Relaxed point defects in RuC4O4 (Ibam)

Each is one defect in a periodic cell, named by the atoms that it adds and removes. Nearby atoms may have rearranged, and its site needn't be the most stable one. Unless it was free, the lattice is the bulk crystal's, which may come from another functional.

One Ru vacancy (C40O40Ru9), relaxed in r2SCAN+rVV10:
89
Lattice="-3.384 6.9877 -8.5893 -6.768 0 -17.1786 -6.768 -13.9754 11.4524" pbc="T T T"
C -9.142 5.187 -22.977
C -11.794 0.841 -20.064
O -10.772 1.351 -20.052
O -8.216 2.869 -20.09
C -8.403 6.152 -20.081
O -9.017 4.099 -17.31
O -10.744 -1.295 -17.237
C -11.758 -0.776 -17.199
O -8.429 0.521 -17.246
C -7.418 1.71 -14.67
O -7.932 2.726 -14.698
O -9.358 -1.295 -14.577
C -8.316 -0.832 -14.61
Ru -6.548 -0.026 -14.572
O -12.104 -2.693 -14.255
C -16.317 -7.16 -13.819
O -8.107 -2.805 -11.683
C -7.606 -1.779 -11.655
O -5.485 2.765 -11.681
Ru -6.773 -0.029 -11.602
C -8.514 0.812 -11.604
C -5.963 1.728 -11.642
C -14.991 -6.126 -11.487
C -10.94 -5.205 -11.457
O -14 -5.577 -11.359
O -11.388 -4.155 -11.44
O -10.777 -1.301 -11.36
O -5.279 3.814 -9.001
C -6.092 -1.844 -8.71
Ru -6.882 -0.07 -8.69
C -5.126 0.729 -8.664
C -7.703 1.687 -8.695
O -14.127 -8.286 -8.552
Ru -10.111 -6.91 -8.565
C -9.235 -5.181 -8.597
O -8.686 -4.179 -8.624
O -9.674 -1.36 -8.552
C -8.641 -0.879 -8.626
O -4.089 1.21 -8.635
O -11.401 -9.705 -8.522
C -10.932 -8.663 -8.54
C -11.853 -6.071 -8.536
O -12.885 -5.582 -8.518
C -4.383 4.191 -8.432
C -12.544 -11.165 -5.898
O -7.254 -5.609 -5.79
O -4.041 -1.39 -5.841
C -5.074 -0.902 -5.818
Ru -6.817 -0.064 -5.783
O -2.803 1.32 -5.789
C -5.998 1.69 -5.806
O -5.532 2.733 -5.822
C -9.223 -8.654 -5.656
O -12.839 -8.18 -5.721
C -11.802 -7.699 -5.688
Ru -10.046 -6.898 -5.657
C -8.288 -6.089 -5.718
O -8.243 -2.794 -5.715
C -7.692 -1.793 -5.745
C -10.838 -5.126 -5.636
O -11.631 -10.774 -5.367
O -6.151 -5.662 -2.979
O -2.925 -1.384 -3.003
O -5.533 -2.811 -2.913
C -5.983 -1.761 -2.894
C -1.934 -0.838 -2.868
O -11.442 -9.733 -2.679
C -10.965 -8.696 -2.713
C -8.415 -7.777 -2.739
Ru -10.156 -6.938 -2.745
C -9.325 -5.187 -2.691
O -8.824 -4.16 -2.662
C -0.607 0.187 -0.529
O -4.819 -4.273 -0.099
Ru -10.376 -6.942 0.226
O -7.565 -5.674 0.229
C -9.508 -8.679 0.325
C -8.607 -6.137 0.263
O -8.997 -9.697 0.355
C -5.17 -6.199 2.849
O -8.497 -7.5 2.9
O -6.185 -5.682 2.884
O -7.915 -11.069 2.966
C -8.527 -13.118 5.737
O -6.154 -8.315 5.711
C -5.131 -7.807 5.719
Ru -3.386 -6.977 5.71
O -8.705 -9.834 5.753
C -7.78 -12.153 8.636

Tc in place of one Ru atom (C40O40Ru9Tc, charge +1), relaxed in r2SCAN+rVV10:
90
Lattice="-3.384 6.9877 -8.5893 -3.384 -6.9877 -8.5893 -10.152 6.9877 2.8631" pbc="T T T"
Ru -6.704 -0.176 -14.366
C -5.866 -1.952 -14.297
C -7.506 1.584 -14.305
O -7.967 2.634 -14.26
O -11.563 4.216 -14.339
O -14.303 5.863 -14.34
O -4.615 -4.342 -11.477
Ru -6.768 -0.026 -11.494
C -5.937 1.732 -11.458
O -12.23 2.769 -11.477
O -8.836 4.149 -11.492
C -9.324 5.19 -11.477
O -12.92 5.595 -11.481
C -11.889 6.106 -11.474
Ru -10.146 6.95 -11.462
C -15.127 7.689 -11.465
C -7.594 -1.784 -11.426
C -5.038 -0.898 -11.444
C -8.514 0.816 -11.425
O -9.549 1.313 -11.361
O -5.45 2.773 -11.428
O -14.129 8.256 -11.448
O -11.468 4.131 -8.653
Tc -3.486 -6.606 -8.596
O -5.389 -2.733 -8.574
C -5.89 -1.698 -8.59
O -9.51 -1.321 -8.595
C -8.477 -0.815 -8.6
Ru -6.743 0.046 -8.621
C -11.749 0.732 -8.575
C -5.023 0.945 -8.578
O -10.75 1.298 -8.578
C -7.593 1.794 -8.583
O -8.089 2.831 -8.558
O -4.614 4.47 -8.637
C -10.996 5.179 -8.619
O -14.179 5.543 -8.552
C -4.24 5.562 -8.617
O -7.388 5.71 -8.646
C -8.44 6.176 -8.619
Ru -10.214 6.958 -8.589
C -11.977 7.749 -8.589
O -13.023 8.23 -8.587
C -9.464 8.75 -8.595
O -4.02 1.506 -8.547
C -7.652 -1.75 -5.752
O -2.809 1.23 -5.764
O -12.043 3.104 -5.766
O -8.875 4.225 -5.808
C -9.356 5.268 -5.775
O -6.162 5.591 -5.765
O -12.979 5.821 -5.76
C -5.098 6.021 -5.761
O -11.382 9.88 -5.75
O -4.032 -1.438 -5.727
C -5.05 -0.902 -5.737
C -11.908 -0.528 -5.739
Ru -6.773 -0.015 -5.747
C -8.497 0.87 -5.728
O -9.514 1.406 -5.712
C -5.917 1.727 -5.695
C -12.669 2.14 -5.744
O -5.42 2.764 -5.657
C -11.92 6.269 -5.742
Ru -10.146 7.043 -5.717
C -8.378 7.838 -5.718
O -7.33 8.314 -5.702
C -10.925 8.826 -5.735
O -7.357 5.63 -2.988
O -2.766 -1.402 -2.939
C -1.708 -0.959 -2.892
C -5.011 0.791 -2.852
C -7.581 1.724 -2.87
O -8.062 2.769 -2.873
O -11.429 4.136 -2.921
C -10.952 5.181 -2.896
C -8.393 6.125 -2.925
C -11.911 7.751 -2.875
C -9.332 8.716 -2.865
O -3.969 1.281 -2.839
O -4.687 4.159 -2.792
Ru -10.146 6.947 -2.844
O -12.135 10.994 -2.789
O -8.741 4.037 -0.102
C -1.951 1.134 0.015
O -3.037 1.514 0.034
O -5.662 2.832 -0.006
C -9.241 5.066 -0.041
Ru -10.091 6.835 0.029
C -10.91 8.588 0.002

Tc in place of one Ru atom (C40O40Ru9Tc, charge -1), relaxed in r2SCAN+rVV10:
90
Lattice="-3.384 6.9877 -8.5893 -3.384 -6.9877 -8.5893 -10.152 6.9877 2.8631" pbc="T T T"
C -5.958 -1.755 -14.374
C -7.577 1.755 -14.356
O -8.057 2.801 -14.43
O -11.446 4.183 -14.353
Ru -6.769 0 -14.255
O -14.078 5.687 -14.344
C -15.134 6.169 -14.328
C -7.595 -1.758 -11.483
C -5.031 -0.839 -11.472
C -5.954 1.751 -11.463
O -5.472 2.796 -11.509
O -8.839 4.189 -11.495
C -9.324 5.233 -11.476
O -12.921 5.627 -11.477
C -11.891 6.141 -11.469
C -15.176 7.809 -11.482
O -14.135 8.303 -11.54
Ru -6.773 -0.006 -11.402
C -8.515 0.831 -11.429
O -9.551 1.337 -11.44
O -12.218 2.797 -11.376
O -4.666 -4.196 -11.326
O -9.536 -1.356 -8.665
O -14.145 5.649 -8.66
O -5.47 -2.806 -8.625
C -5.948 -1.759 -8.597
C -8.507 -0.842 -8.614
Ru -6.765 0.001 -8.557
C -5.018 0.832 -8.568
O -3.976 1.323 -8.569
C -7.594 1.753 -8.575
O -8.093 2.79 -8.59
O -4.681 4.143 -8.613
O -11.462 4.185 -8.612
C -10.983 5.231 -8.611
C -4.193 5.195 -8.601
O -7.407 5.595 -8.601
C -8.424 6.132 -8.605
Ru -10.163 6.989 -8.61
C -11.906 7.824 -8.598
O -12.945 8.321 -8.589
C -9.337 8.744 -8.583
C -11.787 0.817 -8.538
O -10.751 1.318 -8.459
O -6.165 5.665 -5.858
C -5.127 6.163 -5.779
Ru -10.151 6.984 -5.764
C -7.581 -1.76 -5.744
O -3.974 -1.339 -5.721
C -5.012 -0.841 -5.72
Ru -6.755 -0.005 -5.712
C -8.495 0.851 -5.711
O -2.773 1.333 -5.661
O -9.512 1.386 -5.707
C -12.72 1.783 -5.714
C -5.935 1.753 -5.712
O -12.235 2.836 -5.704
O -5.455 2.799 -5.708
O -8.826 4.194 -5.724
C -9.324 5.232 -5.743
O -12.939 5.659 -5.743
C -11.898 6.151 -5.749
C -8.41 7.827 -5.709
O -7.38 8.34 -5.658
C -10.97 8.743 -5.727
O -11.449 9.789 -5.699
Tc -13.532 13.97 -5.726
O -4.701 4.188 -2.95
O -12.244 11.176 -3.004
Ru -6.766 -0.001 -2.866
C -5.024 0.846 -2.853
C -10.962 5.233 -2.858
O -7.366 5.648 -2.88
C -8.402 6.153 -2.889
Ru -10.144 6.99 -2.916
O -2.781 -1.32 -2.772
C -1.738 -0.831 -2.832
O -3.995 1.361 -2.846
C -7.593 1.754 -2.843
O -8.079 2.797 -2.822
O -11.444 4.188 -2.816
C -11.887 7.822 -2.846
C -9.323 8.742 -2.838
Ru -10.145 6.978 -0.061
C -1.778 0.808 0.007
O -2.834 1.29 0.015
O -5.469 2.8 0.025
C -9.334 5.222 0.028
O -8.85 4.178 0.093
C -10.954 8.734 0.051

Tc in place of one Ru atom (C40O40Ru9Tc, atomic moments summing to 0.7 μB), loosely relaxed in r2SCAN+rVV10:
90
Lattice="-3.384 6.9877 -8.5893 -3.384 -6.9877 -8.5893 -10.152 6.9877 2.8631" pbc="T T T"
C -5.913 -1.886 -14.334
Ru -6.74 -0.122 -14.342
C -7.543 1.639 -14.313
O -8.01 2.691 -14.294
O -11.544 4.214 -14.347
O -14.219 5.84 -14.335
C -7.6 -1.783 -11.457
C -5.037 -0.885 -11.462
Ru -6.774 -0.027 -11.463
C -5.945 1.732 -11.488
O -5.458 2.774 -11.498
O -8.848 4.156 -11.486
C -9.332 5.2 -11.474
O -12.926 5.601 -11.477
C -11.897 6.117 -11.472
Ru -10.154 6.959 -11.463
C -15.157 7.717 -11.495
O -14.14 8.256 -11.518
O -4.64 -4.305 -11.427
C -8.519 0.813 -11.441
O -9.555 1.313 -11.406
O -12.227 2.773 -11.417
Tc -3.44 -6.692 -8.597
O -5.404 -2.74 -8.599
C -5.901 -1.702 -8.599
O -9.517 -1.333 -8.626
C -8.485 -0.821 -8.612
Ru -6.751 0.043 -8.595
C -11.769 0.749 -8.564
C -5.028 0.932 -8.587
O -4.02 1.488 -8.571
C -7.603 1.792 -8.595
O -8.102 2.829 -8.59
O -11.446 4.153 -8.628
O -4.643 4.402 -8.621
C -10.979 5.205 -8.607
C -4.224 5.48 -8.611
O -14.167 5.571 -8.596
O -7.386 5.687 -8.628
C -8.427 6.178 -8.61
Ru -10.191 6.98 -8.599
C -11.951 7.774 -8.593
O -13 8.25 -8.593
C -9.422 8.76 -8.594
O -10.756 1.296 -8.539
C -7.639 -1.748 -5.753
O -8.87 4.224 -5.787
C -9.354 5.267 -5.764
O -6.176 5.609 -5.801
C -5.122 6.067 -5.775
O -4.015 -1.42 -5.728
C -5.037 -0.888 -5.736
C -11.846 -0.584 -5.74
Ru -6.764 -0.011 -5.727
C -8.487 0.877 -5.735
O -2.803 1.249 -5.73
O -9.5 1.422 -5.733
C -5.911 1.734 -5.71
C -12.664 2.066 -5.734
O -5.418 2.774 -5.692
O -12.081 3.061 -5.736
O -12.982 5.812 -5.734
C -11.922 6.261 -5.732
Ru -10.151 7.041 -5.735
C -8.388 7.846 -5.703
O -7.346 8.334 -5.67
C -10.934 8.821 -5.726
O -11.392 9.876 -5.725
O -2.774 -1.387 -2.878
C -1.721 -0.926 -2.87
C -5.021 0.801 -2.86
O -3.98 1.295 -2.852
C -7.592 1.729 -2.868
O -8.077 2.773 -2.865
O -11.434 4.15 -2.879
O -4.697 4.16 -2.861
C -10.955 5.195 -2.88
O -7.362 5.625 -2.939
C -8.397 6.127 -2.906
Ru -10.147 6.957 -2.871
C -11.905 7.766 -2.863
O -12.189 11.051 -2.866
C -9.331 8.719 -2.838
C -1.89 1.048 0.018
O -2.971 1.451 0.043
O -5.599 2.835 -0.004
O -8.774 4.074 -0.031
C -9.273 5.109 -0.01
Ru -10.113 6.87 0.008
C -10.932 8.623 0.018

One interstitial H atom (C40HO40Ru10, charge +1), relaxed in r2SCAN+rVV10:
91
Lattice="-3.384 6.9877 -8.5893 -3.384 -6.9877 -8.5893 -10.152 6.9877 2.8631" pbc="T T T"
H -7.515 0.481 -15.744
C -5.996 -1.72 -14.334
O -11.451 4.165 -14.275
O -14.221 5.655 -14.294
C -15.239 6.183 -14.324
Ru -6.838 0.042 -14.221
C -7.631 1.799 -13.92
O -8.087 2.841 -13.792
O -4.651 -4.18 -11.806
O -12.199 2.773 -11.594
O -12.961 5.662 -11.481
C -11.917 6.148 -11.458
C -5.001 -0.864 -11.409
Ru -6.751 -0.026 -11.388
C -9.347 5.216 -11.351
Ru -10.166 6.973 -11.445
C -15.224 7.858 -11.358
C -7.552 -1.796 -11.311
C -8.504 0.797 -11.274
C -5.928 1.734 -11.315
O -5.441 2.774 -11.273
O -8.865 4.175 -11.265
O -14.184 8.34 -11.338
O -9.539 1.295 -11.228
O -11.4 4.175 -8.675
O -4.684 4.212 -8.708
C -4.248 5.271 -8.711
C -11.775 0.829 -8.611
C -5.004 0.817 -8.55
O -10.74 1.326 -8.56
O -3.979 1.338 -8.554
C -10.915 5.217 -8.634
O -14.122 5.615 -8.553
C -8.345 6.189 -8.562
Ru -10.108 6.984 -8.595
C -11.866 7.798 -8.574
O -12.908 8.288 -8.555
C -9.309 8.753 -8.614
O -5.445 -2.827 -8.457
C -5.932 -1.785 -8.502
O -9.547 -1.336 -8.453
C -8.505 -0.849 -8.493
Ru -6.75 -0.026 -8.548
C -7.555 1.744 -8.485
O -7.289 5.73 -8.519
O -8.016 2.797 -8.437
O -2.738 1.336 -5.885
C -12.724 1.807 -5.899
O -12.198 2.824 -5.933
O -7.287 8.265 -5.895
O -3.987 -1.337 -5.764
O -5.469 2.789 -5.76
O -12.886 5.666 -5.806
C -11.85 6.166 -5.782
C -8.337 7.794 -5.818
C -10.906 8.751 -5.759
O -11.397 9.791 -5.771
C -7.587 -1.778 -5.684
C -5.024 -0.839 -5.726
Ru -6.775 -0.012 -5.704
C -5.959 1.749 -5.733
O -8.839 4.16 -5.729
C -9.3 5.213 -5.734
Ru -10.094 6.987 -5.745
C -8.529 0.808 -5.65
O -9.573 1.292 -5.61
O -6.167 5.574 -5.38
C -5.166 6.129 -5.444
O -2.759 -1.372 -3.057
O -4.006 1.303 -3.15
C -1.737 -0.848 -3.016
C -5.036 0.809 -3.007
O -11.453 4.171 -3.044
C -10.955 5.206 -2.98
C -11.864 7.807 -2.977
C -9.294 8.716 -2.963
Ru -10.122 6.958 -2.899
O -12.273 11.221 -2.948
C -7.596 1.748 -2.822
O -8.083 2.79 -2.803
O -7.347 5.615 -2.756
C -8.38 6.117 -2.829
O -4.635 4.143 -2.668
O -2.798 1.415 -0.594
C -1.782 0.905 -0.447
C -10.947 8.753 -0.242
Ru -0.066 0.066 -0.09
O -8.859 4.178 -0.082
C -9.334 5.224 -0.066
Ru -10.147 6.991 -0.058
O -5.446 2.812 -0.019

One interstitial H atom (C40HO40Ru10, charge -1), loosely relaxed in r2SCAN+rVV10:
91
Lattice="-3.384 6.9877 -8.5893 -3.384 -6.9877 -8.5893 -10.152 6.9877 2.8631" pbc="T T T"
C -5.897 -1.792 -14.355
O -11.51 4.155 -14.364
O -14.088 5.694 -14.411
Ru -6.709 -0.036 -14.267
C -7.514 1.723 -14.307
O -7.985 2.775 -14.333
C -15.155 6.148 -14.344
C -7.57 -1.778 -11.509
C -5.936 1.734 -11.458
O -5.457 2.78 -11.498
O -12.908 5.625 -11.505
C -11.877 6.138 -11.469
C -15.128 7.8 -11.462
O -14.101 8.322 -11.496
O -4.63 -4.155 -11.383
C -4.994 -0.839 -11.435
Ru -6.747 -0.025 -11.406
C -8.492 0.806 -11.406
O -9.525 1.318 -11.394
C -9.318 5.223 -11.384
Ru -10.14 6.976 -11.433
O -8.838 4.177 -11.348
O -12.217 2.788 -11.202
O -9.558 -1.411 -8.758
C -8.529 -0.902 -8.662
O -4.021 1.3 -8.708
O -4.755 4.146 -8.659
Ru -6.787 -0.062 -8.559
C -5.049 0.786 -8.636
C -10.944 5.248 -8.554
C -4.245 5.184 -8.614
O -14.093 5.679 -8.596
C -8.385 6.095 -8.566
Ru -3.372 6.901 -8.557
Ru -10.101 6.993 -8.572
C -11.833 7.846 -8.596
O -12.874 8.339 -8.606
C -9.205 8.715 -8.61
O -5.513 -2.883 -8.51
C -5.977 -1.831 -8.531
C -11.799 0.808 -8.479
C -7.62 1.69 -8.538
O -8.116 2.729 -8.525
O -11.427 4.204 -8.524
O -7.392 5.519 -8.531
C -5.353 7.746 -8.506
O -10.755 1.293 -8.403
H -5.79 7.909 -7.487
O -2.79 1.314 -5.911
O -5.507 2.763 -5.859
O -6.108 5.629 -5.851
C -5.998 1.724 -5.798
C -5.066 6.12 -5.782
C -10.956 8.754 -5.753
O -11.45 9.793 -5.763
C -7.651 -1.784 -5.744
C -5.078 -0.858 -5.674
Ru -6.826 -0.029 -5.711
C -8.557 0.847 -5.666
C -12.902 1.735 -5.7
O -12.511 2.825 -5.7
O -8.818 4.2 -5.73
C -9.311 5.241 -5.732
C -11.883 6.167 -5.675
Ru -10.135 6.995 -5.726
O -4.034 -1.343 -5.638
O -9.562 1.406 -5.632
O -12.927 5.683 -5.623
C -8.395 7.827 -5.643
O -7.36 8.331 -5.575
O -4.027 1.367 -3.268
C -5.026 0.841 -3.058
O -4.687 4.175 -2.994
O -7.374 5.653 -2.979
C -11.9 7.819 -2.954
O -12.186 11.137 -2.968
C -8.409 6.157 -2.918
Ru -10.153 6.991 -2.864
C -1.765 -0.817 -2.754
C -7.567 1.747 -2.794
O -8.037 2.798 -2.752
C -10.978 5.241 -2.753
O -2.797 -1.328 -2.719
O -11.469 4.201 -2.678
C -9.327 8.74 -2.716
O -2.685 1.063 -0.854
O -5.29 2.749 -0.023
O -8.878 4.178 0.027
C -9.358 5.225 0.017
Ru -10.16 6.984 0.006
C -10.962 8.755 0.07

One interstitial H atom (C40HO40Ru10, charge +1), relaxed in HSE06:
91
Lattice="-3.384 6.9877 -8.5893 -3.384 -6.9877 -8.5893 -10.152 6.9877 2.8631" pbc="T T T"
H -7.482 0.482 -15.744
C -6.004 -1.708 -14.313
O -11.442 4.176 -14.258
O -14.251 5.649 -14.284
C -15.259 6.181 -14.326
Ru -6.84 0.049 -14.215
C -7.631 1.798 -13.925
O -8.08 2.838 -13.813
O -12.191 2.767 -11.593
O -12.946 5.66 -11.452
C -5.004 -0.884 -11.38
Ru -6.742 -0.036 -11.385
C -9.356 5.219 -11.358
C -11.911 6.149 -11.445
Ru -10.168 6.973 -11.449
C -15.238 7.869 -11.355
O -14.208 8.354 -11.353
C -7.541 -1.801 -11.308
C -8.481 0.796 -11.266
C -5.922 1.718 -11.317
O -5.447 2.756 -11.286
O -8.881 4.182 -11.279
O -9.505 1.302 -11.222
O -14.794 2.784 -8.957
O -11.39 4.18 -8.655
O -4.694 4.23 -8.702
C -4.259 5.282 -8.715
C -11.788 0.825 -8.629
C -5.014 0.824 -8.554
O -10.762 1.325 -8.587
O -4.002 1.354 -8.567
C -10.914 5.219 -8.626
C -8.361 6.179 -8.57
Ru -10.109 6.981 -8.602
C -11.86 7.794 -8.587
O -12.894 8.284 -8.574
C -9.32 8.746 -8.628
C -5.926 -1.779 -8.486
C -8.489 -0.861 -8.482
Ru -6.748 -0.03 -8.548
C -7.556 1.731 -8.49
O -8.018 2.775 -8.451
O -14.138 5.586 -8.51
O -7.316 5.711 -8.529
O -5.442 -2.815 -8.436
O -9.521 -1.351 -8.438
O -2.713 1.348 -5.906
C -12.737 1.808 -5.909
O -12.221 2.822 -5.931
O -7.303 8.278 -5.905
O -5.487 2.784 -5.764
O -12.864 5.667 -5.775
C -11.835 6.167 -5.771
Ru -10.09 6.991 -5.755
C -8.342 7.8 -5.832
C -10.894 8.75 -5.784
O -11.375 9.786 -5.803
C -7.585 -1.771 -5.676
O -4.007 -1.34 -5.743
C -5.035 -0.839 -5.718
Ru -6.777 -0.011 -5.707
C -8.521 0.811 -5.656
C -5.968 1.747 -5.736
O -8.849 4.173 -5.728
C -9.302 5.223 -5.739
O -9.557 1.297 -5.621
O -6.148 5.574 -5.387
C -5.158 6.133 -5.442
O -2.744 -1.389 -3.054
O -4.026 1.309 -3.129
C -1.731 -0.863 -3.019
C -5.049 0.814 -3
O -11.435 4.189 -3.012
C -10.944 5.221 -2.969
C -11.847 7.819 -2.994
C -9.285 8.718 -2.968
Ru -10.115 6.966 -2.909
O -12.293 11.236 -2.923
C -7.595 1.743 -2.83
O -8.075 2.781 -2.812
O -7.361 5.614 -2.759
C -8.383 6.121 -2.834
O -4.618 4.144 -2.674
O -2.783 1.443 -0.573
C -1.778 0.923 -0.439
C -10.946 8.733 -0.256
Ru -0.075 0.071 -0.097
O -8.864 4.18 -0.066
C -9.336 5.219 -0.063
Ru -10.148 6.98 -0.065
O -5.471 2.802 -0.04

One interstitial H atom (C40HO40Ru10, atomic moments summing to 0.8 μB), relaxed in HSE06:
91
Lattice="-3.384 6.9877 -8.5893 -3.384 -6.9877 -8.5893 -10.152 6.9877 2.8631" pbc="T T T"
H -6.883 0.125 -15.748
O -14.208 5.649 -14.394
O -11.448 4.19 -14.279
C -5.973 -1.726 -14.146
Ru -6.796 0.032 -14.016
C -7.622 1.789 -14.012
O -8.1 2.826 -14.045
O -4.661 -4.207 -11.685
O -12.214 2.77 -11.589
O -12.943 5.651 -11.477
C -9.356 5.22 -11.38
C -11.911 6.146 -11.449
Ru -10.171 6.972 -11.423
C -7.56 -1.778 -11.254
C -5.021 -0.858 -11.296
C -8.496 0.809 -11.265
O -9.524 1.31 -11.327
C -5.949 1.736 -11.256
O -5.476 2.777 -11.305
O -8.879 4.181 -11.337
O -14.175 8.358 -11.267
Ru -6.755 -0.019 -11.211
C -15.203 7.862 -11.205
C -4.233 5.274 -8.802
C -11.799 0.817 -8.731
O -11.415 4.181 -8.673
O -4.689 4.233 -8.699
O -10.774 1.319 -8.634
C -10.939 5.221 -8.648
C -8.389 6.164 -8.587
Ru -10.134 6.978 -8.623
C -11.876 7.8 -8.571
C -9.34 8.741 -8.637
O -5.441 -2.792 -8.454
O -9.518 -1.351 -8.511
C -8.49 -0.85 -8.471
C -5.026 0.84 -8.487
O -4.011 1.365 -8.54
O -8.047 2.782 -8.457
O -14.152 5.617 -8.508
O -7.352 5.679 -8.546
O -12.905 8.299 -8.525
C -5.928 -1.757 -8.443
Ru -6.755 -0.013 -8.429
C -7.573 1.741 -8.442
C -12.728 1.796 -5.992
C -11.834 -0.818 -5.916
O -12.235 2.824 -5.931
C -8.369 7.816 -5.855
O -7.335 8.309 -5.884
O -2.726 1.348 -5.846
C -9.318 5.234 -5.782
O -12.885 5.678 -5.768
C -11.854 6.175 -5.798
Ru -10.111 6.998 -5.826
C -10.917 8.752 -5.798
O -11.396 9.791 -5.772
C -7.591 -1.756 -5.66
O -4.014 -1.321 -5.718
C -5.043 -0.823 -5.674
C -5.972 1.751 -5.676
O -5.49 2.788 -5.714
O -8.859 4.187 -5.743
Ru -6.785 0.001 -5.631
C -8.527 0.826 -5.615
O -9.56 1.321 -5.6
O -6.148 5.615 -5.526
C -5.141 6.149 -5.463
C -1.736 -0.854 -3.053
O -2.759 -1.365 -2.991
O -4.024 1.319 -3.009
O -11.447 4.19 -3.013
C -10.956 5.223 -3.021
Ru -10.128 6.966 -3.032
C -11.858 7.818 -3.008
C -9.305 8.717 -3.016
C -5.049 0.816 -2.926
C -8.398 6.122 -2.926
C -7.594 1.74 -2.816
O -8.071 2.78 -2.808
O -7.378 5.613 -2.831
O -12.274 11.215 -2.822
O -4.643 4.166 -2.706
C -1.767 0.899 -0.327
O -2.787 1.413 -0.311
C -9.344 5.217 -0.166
Ru -10.151 6.971 -0.248
C -10.958 8.726 -0.247
O -8.871 4.177 -0.101
O -5.495 2.8 -0.043
Ru -10.183 7.034 2.561

One interstitial H atom (C40HO40Ru10, charge -1), loosely relaxed in HSE06:
91
Lattice="-3.384 6.9877 -8.5893 -3.384 -6.9877 -8.5893 -10.152 6.9877 2.8631" pbc="T T T"
O -14.112 5.69 -14.365
C -5.903 -1.792 -14.347
Ru -6.71 -0.038 -14.267
C -7.504 1.721 -14.31
O -7.967 2.768 -14.333
O -11.492 4.182 -14.314
C -15.166 6.154 -14.327
C -7.565 -1.77 -11.492
C -5.939 1.73 -11.465
O -5.467 2.771 -11.507
O -12.895 5.611 -11.455
C -15.139 7.799 -11.484
O -14.12 8.322 -11.531
O -4.63 -4.173 -11.404
C -5.004 -0.849 -11.433
Ru -6.744 -0.023 -11.404
C -8.476 0.813 -11.423
O -9.501 1.324 -11.425
O -8.854 4.185 -11.374
C -9.327 5.226 -11.398
C -11.873 6.127 -11.442
Ru -10.148 6.974 -11.443
O -12.229 2.771 -11.278
O -9.533 -1.43 -8.697
O -4.045 1.309 -8.68
C -8.513 -0.914 -8.631
Ru -6.786 -0.064 -8.556
C -5.062 0.788 -8.624
C -7.613 1.678 -8.56
O -8.104 2.711 -8.559
O -4.743 4.172 -8.634
C -10.952 5.244 -8.554
C -4.243 5.207 -8.603
O -14.116 5.659 -8.587
C -8.402 6.072 -8.566
Ru -3.382 6.924 -8.562
Ru -10.107 6.979 -8.593
C -11.825 7.843 -8.597
O -12.854 8.345 -8.609
C -9.217 8.696 -8.609
O -5.502 -2.859 -8.51
C -5.967 -1.815 -8.532
C -11.805 0.808 -8.498
O -11.429 4.205 -8.528
O -7.42 5.489 -8.532
C -5.343 7.762 -8.505
O -10.771 1.301 -8.438
H -5.776 7.951 -7.495
O -2.763 1.326 -5.867
C -5.993 1.73 -5.789
O -5.513 2.767 -5.841
O -6.099 5.631 -5.823
C -5.063 6.118 -5.771
C -10.947 8.747 -5.753
O -11.427 9.785 -5.764
C -7.635 -1.764 -5.717
O -4.049 -1.35 -5.656
C -5.081 -0.855 -5.685
Ru -6.815 -0.019 -5.708
C -8.533 0.86 -5.69
O -9.531 1.416 -5.674
C -12.907 1.749 -5.713
O -12.518 2.831 -5.72
O -8.833 4.207 -5.705
C -9.316 5.244 -5.716
C -11.869 6.166 -5.685
Ru -10.133 6.996 -5.736
C -8.403 7.839 -5.657
O -12.904 5.68 -5.646
O -7.382 8.354 -5.599
O -4.058 1.392 -3.241
C -5.045 0.854 -3.045
O -4.677 4.188 -2.961
O -12.197 11.143 -2.953
O -7.394 5.634 -2.896
C -8.42 6.141 -2.874
Ru -10.153 6.982 -2.878
C -11.886 7.819 -2.931
C -1.756 -0.83 -2.762
C -7.573 1.737 -2.815
O -8.042 2.78 -2.79
C -10.971 5.236 -2.783
C -9.332 8.725 -2.759
O -2.779 -1.34 -2.734
O -11.453 4.199 -2.731
O -2.684 1.062 -0.847
O -5.311 2.726 -0.02
C -9.362 5.224 0.032
Ru -10.157 6.977 0.006
O -8.889 4.181 0.051
C -10.963 8.746 0.058
